Relaxed structures from a DFT study of interstitial F next to interstitial F in InGaZnO4 (P2/m)

They can include metastable forms and reference structures, such as a clean host or a free molecule. Learned potentials proposed many of the starting structures, and made any amorphous part.

A periodic cell (F2Ga24In24O96Zn24, charge -2), relaxed in r2SCAN:
170
Lattice="-9.5138 3.2959 -8.5977 -2.0024 -9.8877 8.5977 -7.7605 6.5918 8.5977" pbc="T T T"
O -11.474 4.957 -5.377
O -8.609 3.277 -5.314
In -10.513 -0.017 -4.279
In -7.627 1.627 -4.339
In -10.519 3.261 -4.306
O -6.627 -0.016 -3.31
O -9.524 1.577 -3.18
O -12.408 3.297 -3.238
O -9.541 -1.666 -3.137
Ga -3.77 1.647 -1.365
Zn -6.648 -0.074 -1.333
Zn -12.47 0.007 -1.272
Ga -9.492 1.487 -1.251
Zn -6.608 3.153 -1.331
Zn -12.411 3.394 -1.253
Zn -12.582 6.704 -1.257
Ga -9.553 -1.718 -1.202
Ga -9.457 4.708 -1.246
F -11.25 5.235 -1.221
Ga -15.45 8.266 -1.246
O -4.693 0.037 -1.064
O -10.508 -3.331 -1.046
O -10.475 -0.088 -0.992
O -10.377 3.044 -0.968
O -7.703 -1.681 -0.91
O -7.661 1.545 -0.9
O -13.489 1.666 -0.921
O -13.644 4.966 -0.905
O -9.55 5.003 0.812
O -9.563 -4.949 0.923
O -9.536 -1.713 0.945
O -3.796 -1.612 0.938
O -12.557 -3.305 1.044
O -12.56 -0.006 1.016
O -9.498 1.568 1.011
O -3.795 1.643 0.979
O -12.558 3.315 0.986
O -15.416 4.942 0.963
O -15.398 8.254 0.962
O -6.769 -3.31 1.053
O -6.751 -0.057 1.069
O -1.068 0.024 1.099
O -6.762 3.228 1.123
O -12.72 6.576 1.12
Ga -7.706 -4.948 1.238
Ga -13.475 -1.661 1.229
Ga -13.468 1.664 1.184
Zn -10.533 3.285 1.205
Ga -13.553 4.936 1.183
Zn -10.62 -6.579 1.312
Zn -10.6 -3.326 1.343
Ga -7.689 -1.678 1.263
Ga -1.967 -1.609 1.261
Zn -10.567 -0.043 1.288
Ga -7.666 1.59 1.252
Zn -16.373 6.604 1.327
Zn -4.801 -3.251 1.365
Zn -4.792 0.017 1.367
O -13.48 1.659 3.133
O -7.695 4.962 3.099
O -7.743 -4.91 3.192
O -13.472 -1.659 3.161
O -7.72 -1.657 3.206
O -1.976 -1.653 3.215
O -7.687 1.612 3.194
O -10.61 3.303 3.191
O -13.509 4.899 3.155
O -10.672 6.535 3.157
O -13.495 8.27 3.151
O -10.635 -3.308 3.329
O -4.875 -3.25 3.347
O -10.618 -0.013 3.259
O -16.349 3.275 3.341
O -4.833 3.301 3.314
O -16.38 6.556 3.306
O -4.855 0.01 3.351
In -12.534 0.033 4.231
In -9.637 1.663 4.219
In -12.506 3.318 4.238
In -6.768 3.307 4.235
In -9.648 4.97 4.184
In -12.519 6.595 4.19
In -6.761 -6.588 4.278
In -9.639 -4.964 4.331
In -3.89 -4.93 4.313
In -15.388 -1.638 4.317
In -9.653 -1.643 4.306
In -6.77 -0.002 4.346
In -15.382 1.634 4.341
In -15.381 4.925 4.313
In -12.52 -3.318 4.363
In -6.782 -3.293 4.359
In -3.887 -1.636 4.375
In -3.882 1.659 4.37
O -2.936 -6.642 5.24
O -8.681 3.338 5.234
O -5.774 -8.252 5.319
O -8.647 -6.63 5.299
O -14.426 -3.256 5.338
O -14.391 -0.004 5.338
O -8.703 0.021 5.309
O -14.383 3.278 5.325
O -11.535 -5.09 5.393
O -8.695 -3.275 5.368
O -2.899 -3.302 5.352
O -11.615 -1.552 5.362
O -11.538 1.71 5.351
O -5.859 1.679 5.424
O -11.552 4.963 5.368
O -5.83 -4.931 5.452
O -5.829 -1.64 5.462
O -17.285 1.62 5.47
F -11.059 -3.343 7.066
Zn -8.75 6.651 7.138
Zn -2.966 -6.606 7.217
Zn -8.734 3.38 7.213
Ga -11.628 -1.48 7.258
Zn -8.73 0.094 7.298
Ga -11.516 1.808 7.29
Zn -14.441 3.255 7.301
Ga -11.553 5.003 7.308
Ga -5.833 -4.929 7.383
Zn -8.85 -3.266 7.356
Ga -5.839 -1.64 7.4
Zn -14.373 -0.085 7.365
Ga -17.315 1.622 7.395
Ga -5.918 1.661 7.365
O -6.778 -0.002 7.543
O -12.468 3.39 7.548
O -6.67 -6.628 7.551
O -6.762 -3.287 7.578
O -18.337 0.028 7.558
O -12.409 0.257 7.59
O -6.809 3.318 7.567
O -9.72 5.016 7.646
O -3.971 -8.232 7.678
O -9.579 -5.155 7.724
O -3.969 -4.962 7.671
O -15.665 -1.551 7.682
O -15.465 1.628 7.698
O -9.705 1.761 7.66
O -9.811 -1.425 7.812
O -13.106 -2.114 8.078
O -5.814 -4.947 9.509
O -8.815 -3.269 9.536
O -5.819 -1.633 9.516
O -14.572 0.008 9.648
O -11.528 1.743 9.603
Zn -12.645 -3.166 9.715
O -8.766 0.109 9.677
O -8.822 3.359 9.674
Ga -9.695 -4.971 9.756
Ga -15.528 -1.632 9.783
Ga -9.664 -1.565 9.83
Zn -12.561 0.046 9.809
Ga -3.972 -8.229 9.864
Zn -6.802 -6.612 9.925
Zn -6.845 -3.293 9.889
Ga -9.708 1.714 9.883
Zn -6.836 -0.003 9.968
O -11.468 -1.547 10.132
O -9.476 -1.634 11.786
O -9.696 1.662 11.827
O -6.827 -3.305 11.876
O -12.682 0.131 11.855
In -11.604 -1.625 12.514
In -8.742 -3.297 12.891
In -8.737 -0.003 12.959
O -10.706 -3.241 13.77
O -7.864 -4.942 14.003
